Relaxed structures from a DFT study of interstitial H next to interstitial H in HfO2 (P21/c)

They can include metastable forms and reference structures, such as a clean host or a free molecule. Learned potentials proposed many of the starting structures, and made any amorphous part.

A periodic cell (H2Hf48O96, charge +1, net moment 1 μB), relaxed in HSE06:
146
Lattice="-4.2489 10.3633 -5.2169 4.2489 10.3633 5.2169 11.0918 -5.1816 -5.2374" pbc="T T T"
Hf 7.729 5.359 -8.978
O 6.241 6.521 -7.922
O 6.675 3.871 -7.725
O 6.652 9.059 -7.721
O 8.669 6.259 -7.144
O 8.479 11.263 -7.067
O 8.495 0.894 -7.046
O 3.382 6.064 -7.038
Hf 5.081 4.964 -6.748
Hf 5.057 10.159 -6.743
Hf 7.304 2.382 -6.318
Hf 2.191 7.554 -6.311
Hf 7.225 7.627 -6.254
O 9.023 -1.716 -6.026
O 3.912 3.465 -6.031
O 8.991 3.544 -6.016
O 3.908 8.646 -6.017
O -1.208 8.653 -6.013
O 8.966 8.718 -6.016
O 10.829 1.279 -5.351
O 10.859 6.433 -5.369
O 10.844 -3.928 -5.347
O 5.748 1.258 -5.348
O 0.625 6.432 -5.338
O 5.723 6.442 -5.328
O 0.651 11.601 -5.346
O 5.748 11.612 -5.336
O 10.855 11.627 -5.342
O 6.218 3.932 -5.118
O 1.11 9.094 -5.111
O 6.208 9.097 -5.102
O 8.062 6.87 -4.476
O -2.164 12.016 -4.469
O 8.053 1.728 -4.439
O 2.93 6.893 -4.419
O 2.954 12.072 -4.434
O 8.06 12.075 -4.431
Hf 9.766 7.99 -4.153
Hf -0.4 13.058 -4.168
Hf 9.768 -2.377 -4.147
Hf 4.654 2.801 -4.144
Hf 9.742 2.844 -4.147
Hf -0.456 7.971 -4.139
Hf 4.638 7.97 -4.117
Hf 4.662 13.169 -4.137
Hf 9.76 13.172 -4.143
Hf 6.874 0.216 -3.716
Hf 11.877 0.294 -3.727
Hf 1.762 5.38 -3.701
Hf 6.866 5.395 -3.695
Hf 11.993 5.404 -3.711
Hf 1.809 10.556 -3.714
Hf 6.878 10.581 -3.69
Hf 11.993 10.58 -3.701
Hf 6.877 15.763 -3.703
O 8.597 -0.867 -3.423
O 3.479 4.295 -3.411
O 8.578 4.315 -3.405
O -1.639 9.466 -3.373
O 3.496 9.475 -3.398
O 8.583 9.47 -3.409
O 3.475 14.659 -3.411
O 8.603 14.679 -3.416
H -2.016 13.814 -2.976
O 5.313 1.332 -2.737
O 10.382 1.369 -2.73
O 0.197 6.496 -2.724
O 5.306 6.509 -2.719
O 10.421 6.525 -2.745
O 0.266 11.609 -2.735
O 5.314 11.695 -2.724
O 10.425 11.709 -2.735
O 5.312 16.875 -2.729
O 5.794 -1.337 -2.509
O 0.671 3.84 -2.5
O 5.795 3.846 -2.51
O 10.901 3.861 -2.514
O 0.706 8.984 -2.5
O 5.798 9.024 -2.496
O 10.904 9.035 -2.512
O 0.638 14.208 -2.509
O 5.794 14.212 -2.504
H -1.853 12.21 -2.324
O 2.519 0.881 -1.833
O 7.615 0.873 -1.826
O 2.513 6.036 -1.816
O 7.627 6.069 -1.826
O 12.735 6.062 -1.834
O 2.533 11.234 -1.808
O 7.627 11.24 -1.823
O 2.502 16.414 -1.817
Hf 4.228 -0.224 -1.543
Hf 4.227 4.947 -1.52
Hf -0.894 4.961 -1.528
Hf 9.34 4.975 -1.53
Hf -0.785 10.081 -1.518
Hf 4.236 10.143 -1.513
Hf 9.335 10.142 -1.532
Hf 4.222 15.325 -1.532
Hf -0.873 15.374 -1.476
Hf 1.335 2.369 -1.097
Hf 6.458 2.387 -1.103
Hf 11.556 2.386 -1.093
Hf 1.358 7.524 -1.09
Hf 6.443 7.553 -1.083
Hf 11.558 7.562 -1.101
Hf 1.338 12.733 -1.103
Hf 6.444 12.738 -1.093
Hf 1.343 17.918 -1.095
O 3.046 3.459 -0.789
O 8.173 3.463 -0.812
O 13.269 3.472 -0.807
O 3.051 8.633 -0.799
O 8.157 8.648 -0.8
O 3.037 13.832 -0.801
O 4.871 6.429 -0.109
O 9.999 6.441 -0.124
O 4.88 11.618 -0.112
O 0.237 3.94 0.123
O 5.387 3.921 0.098
O 10.476 3.927 0.106
O 0.258 9.096 0.109
O 5.355 9.099 0.116
O 10.472 9.106 0.099
O 0.226 14.292 0.112
O 5.354 14.281 0.105
O 0.244 19.462 0.104
O 2.074 6.87 0.794
O 7.19 6.886 0.795
O 12.311 6.897 0.788
O 2.07 12.083 0.791
O 7.195 12.071 0.783
O 2.076 17.254 0.79
Hf 3.791 7.98 1.085
Hf 8.903 7.982 1.075
Hf 3.787 13.164 1.081
Hf 6.008 5.381 1.514
Hf 6.015 10.577 1.516
O 2.521 4.315 1.788
O 2.606 9.481 1.807
O 7.725 9.477 1.805
O 2.604 14.662 1.817
O 4.424 6.493 2.497
O 4.444 11.689 2.493
O 4.921 9.017 2.717
Hf 3.352 10.146 3.683

A periodic cell (H2Hf48O96), relaxed in HSE06:
146
Lattice="-4.2489 10.3633 -5.2169 4.2489 10.3633 5.2169 11.0918 -5.1816 -5.2374" pbc="T T T"
Hf 7.723 5.38 -8.93
O 6.164 6.518 -7.953
O 6.637 3.837 -7.734
O 6.663 9.029 -7.733
O 8.474 11.261 -7.06
O 8.47 0.865 -7.045
O 8.439 5.999 -7.005
O 3.36 6.052 -7.037
Hf 5.076 4.963 -6.757
Hf 5.08 10.146 -6.758
Hf 7.295 2.368 -6.322
Hf 2.185 7.556 -6.314
Hf 7.274 7.558 -6.29
O 9.016 -1.719 -6.039
O 9.022 3.437 -6.042
O 3.902 3.464 -6.032
O -1.21 8.648 -6.025
O 3.901 8.641 -6.032
O 8.933 8.759 -5.964
O 10.833 -3.927 -5.353
O 10.843 1.256 -5.356
O 10.826 6.454 -5.38
O 10.843 11.628 -5.357
O 5.732 1.257 -5.344
O 0.616 6.437 -5.341
O 5.724 6.437 -5.339
O 0.622 11.625 -5.349
O 5.733 11.618 -5.346
O 6.214 3.926 -5.122
O 1.099 9.106 -5.117
O 6.196 9.102 -5.114
O -2.184 12.038 -4.465
O 8.039 1.717 -4.43
O 2.921 6.901 -4.422
O 8.039 6.903 -4.428
O 2.936 12.079 -4.434
O 8.043 12.076 -4.436
Hf 9.764 -2.376 -4.152
Hf 9.753 8.009 -4.15
Hf -0.472 13.161 -4.156
Hf 9.753 13.168 -4.151
Hf 4.646 2.807 -4.145
Hf 9.756 2.803 -4.149
Hf -0.465 7.982 -4.139
Hf 4.639 7.983 -4.136
Hf 4.646 13.17 -4.146
Hf 6.868 0.212 -3.708
Hf 11.981 0.235 -3.732
Hf 1.75 5.392 -3.702
Hf 6.866 5.394 -3.705
Hf 11.974 5.405 -3.72
Hf 1.771 10.57 -3.713
Hf 6.866 10.577 -3.705
Hf 11.979 10.577 -3.718
Hf 6.866 15.763 -3.709
O 8.589 -0.873 -3.426
O 3.471 4.312 -3.421
O 8.583 4.31 -3.431
O -1.646 9.483 -3.407
O 3.481 9.485 -3.415
O 8.57 9.484 -3.392
O 3.465 14.67 -3.421
O 8.581 14.673 -3.426
O 5.303 1.333 -2.737
O 10.403 1.34 -2.738
O 0.182 6.506 -2.731
O 5.296 6.512 -2.727
O 10.409 6.52 -2.747
O 0.245 11.641 -2.747
O 5.304 11.697 -2.735
O 10.411 11.692 -2.743
O 5.299 16.877 -2.734
O 5.779 -1.336 -2.509
O 0.663 3.845 -2.508
O 5.781 3.847 -2.51
O 10.893 3.852 -2.518
O 0.671 9.008 -2.506
O 5.786 9.024 -2.504
O 10.892 9.031 -2.516
H -1.679 13.239 -2.523
O 0.651 14.202 -2.501
O 5.778 14.211 -2.51
H -1.473 12.531 -2.434
O 2.498 0.871 -1.83
O 7.61 0.866 -1.82
O 2.49 6.044 -1.805
O 7.608 6.051 -1.82
O 12.717 6.057 -1.832
O 2.52 11.237 -1.815
O 7.609 11.24 -1.818
O 2.493 16.414 -1.813
Hf 4.214 -0.212 -1.537
Hf -0.9 4.964 -1.529
Hf 4.211 4.961 -1.527
Hf 9.328 4.97 -1.542
Hf -0.893 10.114 -1.52
Hf 4.223 10.147 -1.53
Hf 9.322 10.146 -1.531
Hf 4.211 15.33 -1.536
Hf -0.902 15.372 -1.528
Hf 1.314 2.365 -1.102
Hf 6.438 2.376 -1.101
Hf 11.541 2.38 -1.105
Hf 1.326 7.556 -1.095
Hf 6.431 7.553 -1.092
Hf 11.547 7.56 -1.104
Hf 1.326 12.731 -1.104
Hf 6.433 12.741 -1.097
Hf 1.325 17.929 -1.092
O 3.039 3.446 -0.822
O 8.157 3.461 -0.82
O 13.259 3.468 -0.819
O 3.045 8.642 -0.816
O 8.147 8.643 -0.805
O 3.036 13.826 -0.811
O 4.86 6.438 -0.116
O 9.981 6.439 -0.13
O 4.869 11.622 -0.12
O 0.239 3.923 0.108
O 5.355 3.925 0.099
O 10.461 3.928 0.097
O 0.227 9.118 0.106
O 5.349 9.106 0.106
O 10.461 9.106 0.099
O 0.224 14.294 0.102
O 5.345 14.289 0.102
O 0.232 19.468 0.113
O 7.175 6.894 0.794
O 12.29 6.902 0.785
O 2.034 6.958 0.804
O 2.053 12.087 0.791
O 7.179 12.084 0.789
O 2.061 17.264 0.796
Hf 3.775 7.997 1.08
Hf 8.891 7.985 1.074
Hf 3.777 13.169 1.075
Hf 5.993 5.394 1.516
Hf 6.002 10.58 1.512
O 2.665 4.458 1.707
O 2.605 9.509 1.799
O 7.718 9.489 1.796
O 2.6 14.67 1.802
O 4.442 6.534 2.498
O 4.431 11.699 2.488
O 4.912 9.038 2.718
Hf 3.341 10.151 3.69

A periodic cell (H2Hf48O96, charge -1, net moment 1 μB), relaxed in HSE06:
146
Lattice="-4.2489 10.3633 -5.2169 4.2489 10.3633 5.2169 11.0918 -5.1816 -5.2374" pbc="T T T"
Hf 7.741 5.409 -8.923
O 6.176 6.524 -7.955
O 6.654 3.864 -7.73
O 6.647 9.037 -7.72
O 8.493 0.865 -7.04
O 3.362 6.067 -7.043
O 8.482 6.066 -7.03
O 8.485 11.243 -7.042
Hf 5.078 4.975 -6.76
Hf 5.068 10.155 -6.764
Hf 7.331 2.387 -6.335
Hf 2.169 7.568 -6.335
Hf 7.302 7.568 -6.312
O 9.077 -1.766 -6.071
O 3.907 3.465 -6.029
O 9.041 3.473 -6.029
O 3.893 8.654 -6.038
O 9.015 8.657 -6.025
O -1.247 8.682 -5.928
O 5.816 1.343 -5.369
O 5.729 6.452 -5.353
O 10.856 11.627 -5.354
O 10.866 -3.933 -5.348
O 10.856 1.253 -5.349
O 0.613 6.449 -5.341
O 10.851 6.447 -5.349
O 0.619 11.621 -5.333
O 5.747 11.617 -5.336
O 6.219 3.949 -5.129
O 1.096 9.104 -5.114
O 6.208 9.11 -5.109
O 8.067 1.714 -4.43
O 2.925 6.898 -4.445
O 8.034 6.914 -4.414
O 8.083 12.048 -4.435
O -2.169 12.083 -4.413
O 2.932 12.073 -4.431
Hf 9.755 -2.373 -4.155
Hf 4.639 7.986 -4.152
Hf 4.653 2.8 -4.15
Hf 9.762 2.801 -4.146
Hf -0.474 7.99 -4.113
Hf 9.755 8.01 -4.127
Hf -0.455 13.177 -4.136
Hf 4.645 13.168 -4.138
Hf 9.794 13.18 -4.141
Hf 6.826 0.202 -3.745
Hf 11.985 0.215 -3.708
Hf 1.758 5.398 -3.709
Hf 6.874 5.388 -3.718
Hf 11.984 5.398 -3.72
Hf 6.876 10.549 -3.675
Hf 1.755 10.578 -3.7
Hf 11.97 10.569 -3.701
Hf 6.847 15.792 -3.715
O 8.586 -0.872 -3.431
O 3.473 4.309 -3.425
O 8.599 4.315 -3.438
O -1.646 9.491 -3.378
O 3.465 9.486 -3.417
O 8.593 9.508 -3.413
O 3.458 14.674 -3.428
O 8.588 14.676 -3.427
H 7.414 12.903 -3.002
O 5.275 1.331 -2.737
O 10.422 1.334 -2.732
O 0.198 6.51 -2.721
O 5.297 6.507 -2.747
O 10.409 6.507 -2.745
O 0.192 11.701 -2.724
O 5.279 11.688 -2.728
O 10.424 11.708 -2.732
O 5.308 16.934 -2.746
O 5.756 -1.287 -2.526
O 0.678 3.845 -2.502
O 5.779 3.831 -2.519
O 10.898 3.842 -2.506
O 0.672 9.03 -2.495
O 5.771 9.014 -2.512
O 10.908 9.024 -2.528
O 0.671 14.214 -2.502
O 5.734 14.252 -2.499
O 2.503 0.903 -1.811
O 7.601 0.87 -1.842
O 7.569 5.969 -1.811
O 12.735 6.028 -1.847
O 2.507 6.057 -1.823
O 2.496 11.235 -1.812
O 2.502 16.445 -1.829
O 7.553 11.108 -1.715
Hf 4.187 -0.23 -1.518
Hf -0.891 4.957 -1.526
Hf 4.218 4.958 -1.539
Hf 9.329 4.964 -1.531
Hf 4.221 10.149 -1.525
Hf -0.888 10.158 -1.512
Hf -0.891 15.333 -1.524
Hf 4.209 15.352 -1.538
Hf 9.324 10.13 -1.418
Hf 1.318 2.381 -1.083
Hf 6.435 2.363 -1.106
Hf 11.546 2.375 -1.1
Hf 6.438 7.523 -1.117
Hf 11.56 7.546 -1.124
Hf 1.328 7.553 -1.086
Hf 1.325 12.746 -1.088
Hf 6.445 12.738 -1.114
Hf 1.328 17.929 -1.084
O 8.239 8.446 -0.965
O 8.167 3.437 -0.819
O 3.036 3.475 -0.799
O 13.268 3.457 -0.809
O 3.041 8.644 -0.807
O 3.037 13.842 -0.809
O 4.856 6.429 -0.13
O 10.005 6.414 -0.134
O 4.855 11.622 -0.121
O 0.251 3.928 0.123
O 5.357 3.925 0.097
O 10.47 3.909 0.114
O 10.687 9.029 0.053
O 0.249 9.106 0.114
O 5.36 9.103 0.1
O 0.236 14.294 0.107
O 5.352 14.293 0.103
O 0.241 19.472 0.128
H 8.839 10.046 0.507
O 2.073 6.893 0.797
O 7.18 6.901 0.758
O 12.334 6.862 0.767
O 2.068 12.088 0.796
O 7.181 12.071 0.804
O 2.065 17.255 0.811
Hf 8.866 8.122 1.002
Hf 3.787 7.989 1.081
Hf 3.79 13.171 1.075
Hf 6.013 5.418 1.499
Hf 5.996 10.577 1.534
O 2.607 4.306 1.814
O 2.602 9.484 1.794
O 2.616 14.677 1.799
O 7.504 9.296 1.998
O 4.438 6.514 2.484
O 4.434 11.696 2.493
O 4.872 9.024 2.735
Hf 3.343 10.143 3.698

A periodic cell (H2Hf48O96, charge -2), relaxed in HSE06:
146
Lattice="-4.2489 10.3633 -5.2169 4.2489 10.3633 5.2169 11.0918 -5.1816 -5.2374" pbc="T T T"
Hf 7.757 5.542 -8.85
H 7.746 7.491 -8.381
O 5.938 6.434 -7.907
O 6.636 3.831 -7.717
O 6.558 9.137 -7.694
O 8.472 0.856 -7.056
O 8.502 11.25 -7.089
O 3.316 6.009 -7.003
O 8.435 5.932 -6.908
Hf 5.073 4.95 -6.735
Hf 5.042 10.161 -6.726
Hf 7.296 7.571 -6.406
Hf 7.311 2.372 -6.332
Hf 2.173 7.543 -6.307
O 9.033 -1.714 -6.005
O 3.887 3.444 -6.008
O 9.051 3.408 -6.04
O 3.871 8.643 -6.023
O -1.231 8.673 -5.999
O 8.798 8.835 -5.877
O 10.847 1.251 -5.353
O 10.826 6.432 -5.36
O 0.687 11.611 -5.356
O 5.751 11.636 -5.351
O 10.863 11.582 -5.37
O 10.888 -3.882 -5.326
O 5.743 1.262 -5.35
O 0.612 6.429 -5.335
O 5.729 6.438 -5.333
O 6.217 3.918 -5.11
O 1.092 9.09 -5.106
O 6.156 9.115 -5.101
O -1.955 11.891 -4.58
O 8.074 12.053 -4.458
O 8.047 1.719 -4.43
O 2.924 6.89 -4.418
O 8.041 6.892 -4.443
O 2.972 12.083 -4.434
Hf 9.72 7.993 -4.153
Hf 9.788 13.182 -4.154
Hf 9.821 -2.383 -4.101
Hf 4.645 2.802 -4.141
Hf 9.764 2.81 -4.143
Hf -0.488 8.002 -4.126
Hf 4.66 7.968 -4.144
Hf -0.453 13.155 -4.051
Hf 4.67 13.183 -4.15
Hf 6.875 0.217 -3.706
Hf 11.973 0.245 -3.723
Hf 1.745 5.391 -3.701
Hf 6.875 5.409 -3.723
Hf 11.989 5.411 -3.717
Hf 1.801 10.565 -3.731
Hf 6.882 10.572 -3.719
Hf 11.965 10.564 -3.736
Hf 6.886 15.762 -3.7
O 3.527 14.717 -3.454
O 8.558 -0.886 -3.417
O 3.463 4.297 -3.409
O 8.594 4.313 -3.43
O -1.659 9.477 -3.368
O 3.495 9.471 -3.411
O 8.564 9.462 -3.353
O 8.551 14.616 -3.404
O 0.286 11.589 -2.763
O 10.421 11.687 -2.752
O 5.297 1.338 -2.743
O 10.405 1.37 -2.736
O 0.179 6.499 -2.728
O 5.31 6.511 -2.73
O 10.425 6.521 -2.739
O 5.319 11.689 -2.745
O 5.31 16.889 -2.738
O 5.773 -1.326 -2.495
O 0.667 3.841 -2.501
O 5.782 3.852 -2.51
O 10.913 3.864 -2.512
O 0.687 8.993 -2.504
O 5.795 9.025 -2.497
O 10.9 9.029 -2.515
O 5.782 14.2 -2.501
O 0.905 14.292 -2.55
H -0.903 13.235 -2.076
O 2.529 0.901 -1.887
O 7.597 0.892 -1.829
O 2.498 6.05 -1.81
O 7.629 6.066 -1.831
O 12.749 6.077 -1.832
O 2.534 11.249 -1.823
O 7.624 11.248 -1.83
O 2.541 16.474 -1.836
Hf -0.914 15.184 -1.607
Hf 4.21 -0.209 -1.52
Hf -0.897 4.952 -1.523
Hf 4.217 4.953 -1.517
Hf 9.347 4.972 -1.539
Hf -0.881 10.118 -1.517
Hf 4.217 10.145 -1.534
Hf 9.336 10.149 -1.53
Hf 4.206 15.328 -1.54
Hf 1.372 2.37 -1.087
Hf 6.432 2.395 -1.096
Hf 11.58 2.36 -1.114
Hf 1.328 7.552 -1.097
Hf 6.447 7.561 -1.099
Hf 11.572 7.562 -1.088
Hf 1.271 12.746 -1.139
Hf 6.436 12.732 -1.102
Hf 1.304 17.908 -1.086
O 3.051 3.471 -0.797
O 8.168 3.473 -0.822
O 13.274 3.481 -0.819
O 3.045 8.644 -0.81
O 8.153 8.665 -0.797
O 3.029 13.836 -0.811
O 4.875 6.445 -0.13
O 9.996 6.446 -0.132
O 4.871 11.616 -0.124
O 0.266 3.931 0.12
O 5.363 3.924 0.093
O 10.481 3.934 0.096
O 0.245 9.112 0.113
O 5.349 9.1 0.11
O 10.47 9.11 0.101
O 0.204 14.245 0.086
O 5.345 14.28 0.109
O 0.229 19.508 0.13
O 7.205 6.919 0.768
O 12.312 6.89 0.788
O 2.041 6.955 0.8
O 2.059 12.077 0.765
O 7.188 12.061 0.774
O 2.067 17.245 0.796
Hf 3.781 7.991 1.092
Hf 8.905 7.994 1.079
Hf 3.769 13.164 1.065
Hf 6.02 5.413 1.495
Hf 6.005 10.577 1.507
O 2.657 4.431 1.668
O 2.62 9.507 1.816
O 7.717 9.478 1.807
O 2.592 14.65 1.809
O 4.456 6.532 2.477
O 4.441 11.697 2.492
O 4.92 9.039 2.729
Hf 3.376 10.162 3.713
